Relaxed surfaces of CaFeO3 (Pnma)

Miller indices refer to the conventional cell with roughly a = 5.3 Å, b = 7.5 Å, c = 5.3 Å. A slab's termination, or an adsorbate's site, needn't be the most stable one. Unless it was free, the lattice is the bulk crystal's, which may come from another functional.

A (121) slab (16 Ca, 16 Fe and 48 O atoms, net moment 64 μB), relaxed in r2SCAN:
80
Lattice="7.5022 0 0 -0.0503 10.5955 0 0 0 25.332" pbc="T T F"
O 3.665 1.557 7.683
O 7.409 3.712 7.691
O 3.857 6.834 7.706
O 7.389 9.028 7.697
O 1.896 5.231 8.298
O 5.701 0.287 8.629
Ca 1.861 2.728 8.585
Ca 5.577 2.672 8.638
O 1.901 10.324 8.615
Fe 3.784 0.16 8.677
Fe 0.06 5.115 8.683
Fe 3.727 5.451 8.709
Ca 1.979 7.934 8.697
Fe -0.015 10.404 8.693
Ca 5.712 7.814 8.781
O 5.643 5.279 8.853
O 0.184 6.753 9.608
O 3.974 9.127 9.641
O 0.292 1.425 9.703
O 3.595 3.815 9.664
O 3.599 1.152 10.319
O 0.259 4.105 10.305
O 3.459 6.498 10.268
O 7.257 9.395 10.306
O 5.663 2.625 10.983
Ca 5.563 0.095 11.194
Ca 1.763 0.058 11.261
Fe 0.036 2.575 11.321
Fe 3.795 2.683 11.326
O 5.624 7.557 11.296
Fe 0.004 7.866 11.313
Fe 3.756 7.987 11.306
O 1.871 8.29 11.323
Ca 5.815 5.197 11.362
Ca 1.999 5.157 11.473
O 1.915 2.636 11.681
O 7.31 1.108 12.388
O 3.983 4.162 12.365
O 0.255 6.415 12.374
O 4.031 9.397 12.425
O 4.019 1.492 12.944
O 7.247 3.799 12.907
O 3.522 6.781 12.958
O 7.296 9.034 12.967
O 1.861 10.559 13.651
Ca 1.777 8.039 13.859
Fe 3.79 0.026 14.011
O 1.906 4.905 14.009
Fe 0.021 5.208 14.026
Fe 3.772 5.329 14.019
O 5.654 5.639 14.036
Ca 5.463 7.999 13.97
Fe -0.018 10.513 14.006
Ca 2.064 2.542 14.071
Ca 5.766 2.506 14.138
O 5.615 10.57 14.349
O 0.227 1.448 15.013
O 4.021 3.801 15.026
O 3.518 9.09 15.027
O 0.318 6.698 15.064
O 3.535 1.176 15.629
O 7.304 4.069 15.691
O 3.592 6.443 15.724
O 0.181 9.381 15.668
O 5.635 7.917 16.479
Fe 3.791 2.791 16.639
Ca 1.798 5.262 16.635
Ca 5.566 5.382 16.551
Fe 0.049 7.745 16.623
Fe 3.716 8.081 16.649
O 5.628 2.313 16.703
Fe 0.042 2.44 16.655
O 1.875 2.872 16.717
Ca 1.915 10.468 16.747
Ca 5.701 10.523 16.694
O 1.881 7.965 17.034
O 0.162 1.043 17.649
O 3.89 4.168 17.635
O 7.421 6.362 17.626
O 3.87 9.484 17.641

A (100) slab (8 Ca, 8 Fe and 24 O atoms, net moment 32 μB), relaxed in r2SCAN:
40
Lattice="5.287 0 0 0 7.4823 0 0 0 25.2957" pbc="T T F"
O 1.514 3.87 7.671
O 1.514 7.354 7.671
O 4.904 5.612 8.429
Ca 2.505 1.871 8.548
O 0.155 1.871 8.636
Fe 0.118 3.808 8.652
Fe 0.118 7.416 8.652
Ca 2.619 5.612 8.82
O 3.763 0.182 9.616
O 3.763 3.559 9.616
O 1.13 4.013 10.269
O 1.13 7.21 10.269
Ca 5.243 1.871 11.043
O 2.317 1.871 11.257
Fe 2.704 3.755 11.27
O 3.007 5.612 11.272
Fe 2.704 7.468 11.27
Ca 0.059 5.612 11.62
O 4.157 0.249 12.363
O 4.157 3.492 12.363
O 1.513 3.99 12.932
O 1.513 7.233 12.932
Ca 2.703 1.871 13.676
Fe 0.061 0.014 14.026
O 0.364 1.871 14.024
Fe 0.061 3.727 14.026
O 4.96 5.612 14.039
Ca 2.599 5.612 14.253
O 3.774 0.272 15.027
O 3.774 3.469 15.027
O 1.12 3.923 15.68
O 1.12 7.3 15.68
Ca 5.263 1.871 16.476
Fe 2.762 0.066 16.644
Fe 2.762 3.675 16.644
O 2.799 5.612 16.66
Ca 5.148 5.612 16.748
O 2.26 1.871 16.866
O 4.158 0.128 17.625
O 4.158 3.613 17.625

A (001) slab (8 Ca, 8 Fe and 24 O atoms, net moment 32 μB), relaxed in r2SCAN:
40
Lattice="5.3226 0 0 0 7.4823 0 0 0 25.2264" pbc="T T F"
O 3.779 3.817 7.684
O 3.779 7.406 7.684
O 0.184 1.871 8.26
Fe 5.193 0.04 8.645
Ca 2.746 1.871 8.613
Fe 5.193 3.701 8.645
Ca 2.593 5.612 8.64
O 0.171 5.612 8.733
O 1.515 0.153 9.642
O 1.515 3.589 9.642
O 4.182 0.248 10.254
O 4.182 3.493 10.254
O 2.787 5.612 10.956
Ca 5.172 5.612 11.246
Ca 0.17 1.871 11.296
Fe 2.613 3.75 11.267
Fe 2.613 7.473 11.267
O 2.546 1.871 11.587
O 1.147 3.984 12.342
O 1.147 7.24 12.342
O 3.808 3.984 12.885
O 3.808 7.24 12.885
O 5.208 1.871 13.64
Ca 2.831 1.871 13.931
Fe 5.274 3.75 13.96
Ca 2.511 5.612 13.98
Fe 5.274 7.473 13.96
O 0.126 5.612 14.271
O 1.52 0.248 14.972
O 1.52 3.493 14.972
O 4.176 0.153 15.585
O 4.176 3.589 15.585
O 2.832 5.612 16.493
Fe 2.531 0.04 16.582
Ca 0.085 1.871 16.614
Fe 2.531 3.701 16.582
Ca 5.255 5.612 16.586
O 2.845 1.871 16.967
O 1.118 3.817 17.542
O 1.118 7.406 17.542

A (201) slab (20 Ca, 20 Fe and 60 O atoms, net moment 78.8 μB), relaxed in r2SCAN with the first 36 atoms held:
100
Lattice="7.4823 0 0 0 11.8381 0 0 0 26.8522" pbc="T T F"
O 5.612 2.606 11.38
Ca 1.871 8.194 11.365
O 3.992 0.469 11.525
O 7.232 0.469 11.525
O 3.992 6.717 11.69
O 7.232 6.717 11.69
Ca 5.612 4.808 12.211
O 5.612 10.282 12.264
Fe 0 10.61 12.366
Fe 3.741 10.61 12.366
Ca 1.871 4.573 12.522
O 1.871 10.937 12.469
O 0.25 2.664 13.043
O 3.491 2.664 13.043
O 0.25 8.912 13.208
O 3.491 8.912 13.208
Ca 5.612 1.188 13.368
O 1.871 6.775 13.353
Fe 0 7.052 13.555
Fe 3.741 7.052 13.555
Ca 1.871 1.078 13.743
O 5.612 7.329 13.757
O 3.992 5.192 13.902
O 7.232 5.192 13.902
O 3.992 11.439 14.067
O 7.232 11.439 14.067
O 5.612 3.167 14.641
Ca 5.612 9.531 14.588
Fe 0 3.494 14.744
Fe 3.741 3.494 14.744
O 1.871 3.821 14.846
Ca 1.871 9.295 14.899
O 0.25 7.387 15.42
O 3.491 7.387 15.42
O 0.25 1.796 15.586
O 3.491 1.796 15.586
O 5.612 1.489 7.271
O 1.871 1.657 7.438
Fe 0.012 1.151 7.706
Fe 3.729 1.151 7.706
Ca 1.871 6.884 8.007
O 1.871 9.198 8.326
O 0.254 5.078 8.38
O 3.487 5.078 8.38
O 0.116 11.308 8.431
O 3.625 11.308 8.431
Ca 5.612 3.673 8.714
Fe 0.025 9.448 8.824
Fe 3.716 9.448 8.824
O 5.612 9.647 8.943
Ca 1.871 3.48 9.064
O 3.843 7.665 9.091
O 7.381 7.665 9.091
O 3.954 2.095 9.311
O 7.269 2.095 9.311
Ca 5.612 0.007 9.855
O 5.612 5.603 9.946
Fe 3.749 5.865 9.968
Fe 7.475 5.865 9.968
Ca 1.871 11.659 10.139
O 1.871 6.178 10.182
O 0.293 9.809 10.676
O 3.448 9.809 10.676
O 0.228 4.16 10.883
O 3.513 4.16 10.883
Ca 5.612 8.248 10.925
O 1.871 2.025 10.99
Fe 0.004 2.339 11.217
Fe 3.737 2.339 11.217
Ca 5.612 5.952 15.706
O 1.871 11.478 15.711
Fe 0.019 11.778 15.973
Fe 3.722 11.778 15.973
O 5.612 0.203 16.129
Ca 1.871 5.85 16.182
O 3.949 9.893 16.229
O 7.274 9.893 16.229
O 4.033 4.343 16.369
O 7.19 4.343 16.369
O 5.612 7.957 16.917
Ca 5.612 2.403 17.024
Fe 0.012 8.192 17.147
Fe 3.729 8.192 17.147
O 1.871 8.473 17.131
Ca 1.871 2.157 17.467
O 0.239 0.183 17.724
O 3.502 0.183 17.724
Ca 5.612 10.533 17.928
O 0.118 6.498 17.976
O 3.624 6.498 17.976
O 1.871 4.48 18.098
Fe 3.776 4.609 18.22
Fe 7.448 4.609 18.22
Ca 1.871 10.407 18.203
O 3.887 2.95 18.576
O 7.337 2.95 18.576
O 5.612 4.987 18.649
O 3.99 9.032 18.716
O 7.233 9.032 18.716
Ca 5.612 7.216 19.087

A (101) slab (12 Ca, 12 Fe and 36 O atoms, net moment 46.6 μB), relaxed in r2SCAN with the first 20 atoms held:
60
Lattice="7.4823 0 0 0 7.5022 0 0 0 24.8373" pbc="T T F"
O 3.992 1.802 11.28
O 7.232 1.802 11.28
O 1.871 3.477 11.261
O 5.612 7.149 11.34
Fe 0 3.676 11.54
Fe 3.741 3.676 11.54
Fe 0 7.427 11.54
Fe 3.741 7.427 11.54
O 1.871 0.203 11.741
O 5.612 3.874 11.82
O 0.25 5.55 11.801
O 3.491 5.55 11.801
Ca 5.612 1.899 13.255
Ca 5.612 5.7 13.306
O 3.992 0.173 13.416
O 7.232 0.173 13.416
O 0.25 3.402 13.416
O 3.491 3.402 13.416
Ca 1.871 5.377 13.526
Ca 1.871 1.676 13.576
O 5.612 3.601 7.649
O 1.871 7.42 7.596
O 3.793 5.555 7.654
O 7.431 5.555 7.654
Fe 3.749 3.698 7.842
Fe 7.474 3.698 7.842
Fe 0.035 7.414 7.825
Fe 3.706 7.414 7.825
O 0.053 1.808 7.982
O 3.688 1.808 7.982
O 1.871 3.711 8.007
O 5.612 7.494 7.959
Ca 5.612 5.629 9.417
Ca 5.612 1.883 9.455
Ca 1.871 1.697 9.595
Ca 1.871 5.445 9.644
O 3.98 3.93 9.736
O 7.243 3.93 9.736
O 0.243 7.204 9.725
O 3.498 7.204 9.725
O 5.612 3.433 15.075
O 3.946 5.527 15.081
O 7.278 5.527 15.081
O 1.871 7.219 15.082
Fe 0.001 3.651 15.313
Fe 3.74 3.651 15.313
Fe 3.76 7.405 15.326
Fe 7.463 7.405 15.326
O 0.191 1.775 15.515
O 3.551 1.775 15.515
O 1.871 3.848 15.482
O 5.612 0.068 15.572
Ca 5.612 5.533 16.847
Ca 5.612 1.986 16.866
Ca 1.871 5.582 16.944
Ca 1.871 1.555 17.003
O 3.96 3.804 17.157
O 7.264 3.804 17.157
O 0.221 7.236 17.189
O 3.52 7.236 17.189

A (010) slab (8 Ca, 8 Fe and 24 O atoms, net moment 31.4 μB), relaxed in r2SCAN with the first 20 atoms held:
40
Lattice="5.287 0 0 0 5.3226 0 0 0 28.3644" pbc="T T F"
O 3.781 1.146 11.251
O 4.149 3.807 11.251
Fe 0 0 11.502
Fe 2.644 2.661 11.502
O 1.138 1.515 11.752
O 1.506 4.177 11.752
Ca 2.608 0.192 13.372
O 2.982 2.605 13.372
Ca 0.035 2.853 13.372
O 4.949 5.267 13.372
O 1.138 1.515 14.992
O 1.506 4.177 14.992
Fe 0 0 15.243
Fe 2.644 2.661 15.243
O 3.781 1.146 15.493
O 4.149 3.807 15.493
O 0.338 0.056 17.113
Ca 5.252 2.469 17.113
O 2.305 2.717 17.113
Ca 2.679 5.131 17.113
O 1.273 1.363 7.59
O 1.37 4.024 7.59
Fe 2.61 2.587 7.794
Fe 0.034 5.248 7.794
O 3.92 1.242 7.944
O 4.011 3.904 7.944
Ca 5.255 2.53 9.502
Ca 2.676 5.191 9.502
O 0.325 0.036 9.689
O 2.318 2.697 9.689
O 3.794 1.154 18.763
O 4.136 3.815 18.763
Fe 0.016 0.011 19.011
Fe 2.627 2.672 19.011
O 1.147 1.512 19.206
O 1.497 4.174 19.206
Ca 2.727 0.179 20.615
Ca 5.204 2.841 20.615
O 2.896 2.599 20.866
O 5.035 5.26 20.866

A (111) slab (16 Ca, 16 Fe and 48 O atoms, net moment 63.3 μB), relaxed in r2SCAN with the first 32 atoms held:
80
Lattice="7.5022 0 0 3.7259 8.3699 0 0 0 28.9798" pbc="T T F"
O 4.08 1.745 12.181
Ca 5.776 5.768 12.504
Ca 9.577 5.79 12.459
O 7.354 1.529 12.61
O 1.924 3.22 12.854
O 4.049 7.288 13.086
Fe 3.801 3.327 13.199
Fe 7.553 3.327 13.199
O 7.279 7.735 13.311
O 5.679 3.434 13.544
O 7.751 5.124 13.787
Ca 1.827 0.886 13.894
Ca 5.528 0.864 13.938
O 3.523 4.909 14.216
O 3.553 2.262 14.763
O 9.427 7.012 14.755
Fe 3.801 6.671 14.875
Fe 7.553 6.671 14.875
O 7.826 2.71 14.987
O 5.679 6.331 14.996
O 0.354 0.064 15.534
Ca 5.851 4.109 15.812
Ca 2.05 4.087 15.857
O 7.354 8.218 15.963
O 5.701 1.539 16.207
O 7.826 5.607 16.44
Fe 3.827 1.646 16.552
Fe 7.578 1.646 16.552
O 3.553 6.054 16.664
O 1.953 1.753 16.897
O 4.025 3.443 17.14
Ca 9.329 7.575 17.247
O 3.729 8.23 7.745
O 5.565 1.655 7.981
O 1.996 1.41 8.185
Fe 7.512 1.52 8.212
Fe 3.792 1.742 8.349
O 7.639 6.15 8.383
O 7.636 3.28 8.831
Ca 5.739 7.495 9.045
Ca 9.471 7.488 9.127
O 3.637 3.275 9.331
O 5.562 5.01 9.546
O 3.99 0.51 9.727
Fe 7.507 5.014 9.66
Fe 3.8 5.006 9.952
O 7.273 1.026 10.065
O 9.453 5.154 10.067
O 3.933 6.804 10.365
Ca 1.693 2.609 10.539
Ca 5.641 2.641 10.53
O 7.263 6.626 10.92
O 1.906 0.333 11.405
O 7.315 3.982 11.381
Fe 7.497 8.312 11.534
Fe 3.756 8.355 11.548
O 4.044 4.413 11.73
O 9.402 8.008 11.674
Ca 5.529 7.573 17.283
O 7.301 3.237 17.592
O 7.33 0.57 18.044
O 5.694 5.367 18.085
Fe 7.57 4.98 18.209
Fe 3.835 4.962 18.28
O 9.459 4.687 18.366
O 4.046 1.125 18.576
O 7.836 6.769 18.753
Ca 2.062 2.441 19.114
Ca 5.847 2.511 19.28
O 3.657 6.641 19.538
O 5.702 8.294 19.709
O 4.075 4.028 19.834
Fe 0.055 0.115 19.873
O 7.381 4.465 19.927
Fe 7.6 8.241 19.946
O 5.718 0.098 20.311
O 7.76 1.721 20.433
Ca 5.705 5.948 20.377
Ca 9.207 5.923 20.455
O 7.436 7.168 21.318
